Relaxed surfaces of GeTeBi22In24 (P4mm)

Miller indices refer to the conventional cell with roughly a = 10.0 Å, c = 14.2 Å. A slab's termination, or an adsorbate's site, needn't be the most stable one. Unless it was free, the lattice is the bulk crystal's, which may come from another functional.

A (001) slab (22 Bi, 1 Ge, 24 In and 1 Te atoms), relaxed in RPBE with the first 24 atoms held:
48
Lattice="9.7032 0 0 0 9.7032 0 0 0 28.887" pbc="T T F"
Bi 4.852 4.852 11.247
Bi 0 0 11.263
Bi 4.852 0 11.251
Bi 0 4.852 11.251
Bi 2.448 2.448 12.394
Bi 7.255 2.448 12.394
Bi 2.448 7.255 12.394
Bi 7.255 7.255 12.394
In 2.43 0 14.392
In 7.273 0 14.392
In 0 2.43 14.392
In 4.852 2.438 14.442
In 2.438 4.852 14.442
In 7.265 4.852 14.442
In 0 7.273 14.392
In 4.852 7.265 14.442
Bi 0 0 16.412
Bi 4.852 0 16.429
Bi 0 4.852 16.429
Bi 4.852 4.852 16.464
Bi 2.389 2.389 17.591
Bi 7.315 2.389 17.591
Bi 2.389 7.315 17.591
Bi 7.315 7.315 17.591
Bi 2.42 2.42 7.275
Bi 7.283 2.42 7.275
Bi 2.42 7.283 7.275
Bi 7.283 7.283 7.275
In 2.422 0 9.192
In 7.281 0 9.192
In 0 2.422 9.192
In 4.852 2.424 9.179
In 2.424 4.852 9.179
In 7.28 4.852 9.179
In 0 7.281 9.192
In 4.852 7.28 9.179
In 4.852 2.297 19.538
In 2.297 4.852 19.538
In 7.406 4.852 19.538
In 4.852 7.406 19.538
In 2.301 0 19.784
In 7.402 0 19.784
In 0 2.301 19.784
In 0 7.402 19.784
Te 4.852 4.852 21.234
Ge 0 0 21.513
Bi 4.852 0 21.573
Bi 0 4.852 21.573

A (001) slab (22 Bi, 1 Ge, 24 In and 1 Te atoms), relaxed in RPBE with the first 28 atoms held:
48
Lattice="9.7032 0 0 0 9.7032 0 0 0 28.887" pbc="T T F"
Ge 0 0 6.124
Bi 4.852 0 6.064
Bi 0 4.852 6.064
Te 4.852 4.852 6.403
In 2.301 0 7.853
In 7.402 0 7.853
In 0 2.301 7.853
In 0 7.402 7.853
In 4.852 2.297 8.099
In 2.297 4.852 8.099
In 7.406 4.852 8.099
In 4.852 7.406 8.099
Bi 2.389 2.389 10.046
Bi 7.315 2.389 10.046
Bi 2.389 7.315 10.046
Bi 7.315 7.315 10.046
Bi 0 0 11.225
Bi 4.852 0 11.208
Bi 0 4.852 11.208
Bi 4.852 4.852 11.173
In 2.43 0 13.245
In 7.273 0 13.245
In 0 2.43 13.245
In 4.852 2.438 13.195
In 2.438 4.852 13.195
In 7.265 4.852 13.195
In 0 7.273 13.245
In 4.852 7.265 13.195
Bi 2.442 2.442 15.225
Bi 7.261 2.442 15.225
Bi 2.442 7.261 15.225
Bi 7.261 7.261 15.225
Bi 0 0 16.744
Bi 4.852 0 16.743
Bi 0 4.852 16.743
Bi 4.852 4.852 16.753
In 2.425 0 18.77
In 7.278 0 18.77
In 0 2.425 18.77
In 4.852 2.424 18.77
In 2.424 4.852 18.77
In 7.28 4.852 18.77
In 0 7.278 18.77
In 4.852 7.28 18.77
Bi 2.424 2.424 20.692
Bi 7.279 2.424 20.692
Bi 2.424 7.279 20.692
Bi 7.279 7.279 20.692

A (001) slab with Cl added as an adsorbate (22 Bi, 1 Cl, 1 Ge, 24 In and 1 Te atoms), relaxed in RPBE with the first 28 atoms held:
49
Lattice="9.7032 0 0 0 9.7032 0 0 0 28.887" pbc="T T F"
Bi 2.42 2.42 6.025
Bi 7.283 2.42 6.025
Bi 2.42 7.283 6.025
Bi 7.283 7.283 6.025
In 2.422 0 7.942
In 7.281 0 7.942
In 0 2.422 7.942
In 4.852 2.424 7.929
In 2.424 4.852 7.929
In 7.28 4.852 7.929
In 0 7.281 7.942
In 4.852 7.28 7.929
Bi 0 0 10.013
Bi 4.852 0 10.001
Bi 0 4.852 10.001
Bi 4.852 4.852 9.997
Bi 2.448 2.448 11.144
Bi 7.255 2.448 11.144
Bi 2.448 7.255 11.144
Bi 7.255 7.255 11.144
In 2.43 0 13.142
In 7.273 0 13.142
In 0 2.43 13.142
In 0 7.273 13.142
In 4.852 2.438 13.192
In 2.438 4.852 13.192
In 7.265 4.852 13.192
In 4.852 7.265 13.192
Bi 4.852 0 15.145
Bi 0 4.852 15.145
Bi 0 0 15.172
Bi 4.852 4.852 15.206
Bi 2.389 2.389 16.687
Bi 7.314 2.389 16.687
Bi 2.389 7.314 16.687
Bi 7.314 7.314 16.687
In 4.852 2.343 18.627
In 2.343 4.852 18.627
In 7.36 4.852 18.627
In 4.852 7.36 18.627
In 2.471 0 18.756
In 7.233 0 18.756
In 0 2.471 18.756
In 0 7.233 18.756
Ge 0 0 20.127
Te 4.852 4.852 20.376
Bi 4.852 0 20.685
Bi 0 4.852 20.685
Cl 0 0 22.374

A (001) slab with Cl added as an adsorbate (22 Bi, 1 Cl, 1 Ge, 24 In and 1 Te atoms), relaxed in RPBE with the first 28 atoms held:
49
Lattice="9.7032 0 0 0 9.7032 0 0 0 28.887" pbc="T T F"
Ge 0 0 6.124
Bi 4.852 0 6.064
Bi 0 4.852 6.064
Te 4.852 4.852 6.403
In 2.301 0 7.853
In 7.402 0 7.853
In 0 2.301 7.853
In 0 7.402 7.853
In 4.852 2.297 8.099
In 2.297 4.852 8.099
In 7.406 4.852 8.099
In 4.852 7.406 8.099
Bi 2.389 2.389 10.046
Bi 7.315 2.389 10.046
Bi 2.389 7.315 10.046
Bi 7.315 7.315 10.046
Bi 0 0 11.225
Bi 4.852 0 11.208
Bi 0 4.852 11.208
Bi 4.852 4.852 11.173
In 2.43 0 13.245
In 7.273 0 13.245
In 0 2.43 13.245
In 4.852 2.438 13.195
In 2.438 4.852 13.195
In 7.265 4.852 13.195
In 0 7.273 13.245
In 4.852 7.265 13.195
Bi 2.442 2.442 15.23
Bi 2.448 7.267 15.229
Bi 7.256 7.256 15.231
Bi 7.249 2.433 15.269
Bi 4.92 0.063 16.536
Bi 4.835 4.887 16.727
Bi 0.04 9.687 16.72
Bi 9.687 4.828 16.758
In 4.853 2.391 18.673
In 4.788 7.338 18.736
In 2.481 9.631 18.736
In 7.253 9.697 18.668
In 0.025 2.401 18.767
In 2.447 4.847 18.786
In 7.259 4.869 18.773
In 0.001 7.298 18.768
Bi 7.261 2.4 20.632
Bi 2.48 2.364 20.652
Bi 7.228 7.323 20.651
Bi 2.239 7.094 20.89
Cl 0.656 5.578 22.41

A (001) slab (22 Bi, 1 Ge, 24 In and 1 Te atoms), relaxed in RPBE with the first 28 atoms held:
48
Lattice="9.7032 0 0 0 9.7032 0 0 0 28.887" pbc="T T F"
Bi 2.42 2.42 6.025
Bi 7.283 2.42 6.025
Bi 2.42 7.283 6.025
Bi 7.283 7.283 6.025
In 2.422 0 7.942
In 7.281 0 7.942
In 0 2.422 7.942
In 4.852 2.424 7.929
In 2.424 4.852 7.929
In 7.28 4.852 7.929
In 0 7.281 7.942
In 4.852 7.28 7.929
Bi 0 0 10.013
Bi 4.852 0 10.001
Bi 0 4.852 10.001
Bi 4.852 4.852 9.997
Bi 2.448 2.448 11.144
Bi 7.255 2.448 11.144
Bi 2.448 7.255 11.144
Bi 7.255 7.255 11.144
In 2.43 0 13.142
In 7.273 0 13.142
In 0 2.43 13.142
In 0 7.273 13.142
In 4.852 2.438 13.192
In 2.438 4.852 13.192
In 7.265 4.852 13.192
In 4.852 7.265 13.192
Bi 0 0 15.169
Bi 4.852 0 15.171
Bi 0 4.852 15.171
Bi 4.852 4.852 15.193
Bi 2.369 2.369 16.629
Bi 7.335 2.369 16.629
Bi 2.369 7.335 16.629
Bi 7.335 7.335 16.629
In 4.852 2.285 18.512
In 2.285 4.852 18.512
In 7.418 4.852 18.512
In 4.852 7.418 18.512
In 2.292 0 18.796
In 7.411 0 18.796
In 0 2.292 18.796
In 0 7.411 18.796
Te 4.852 4.852 20.207
Ge 0 0 20.566
Bi 4.852 0 20.58
Bi 0 4.852 20.58
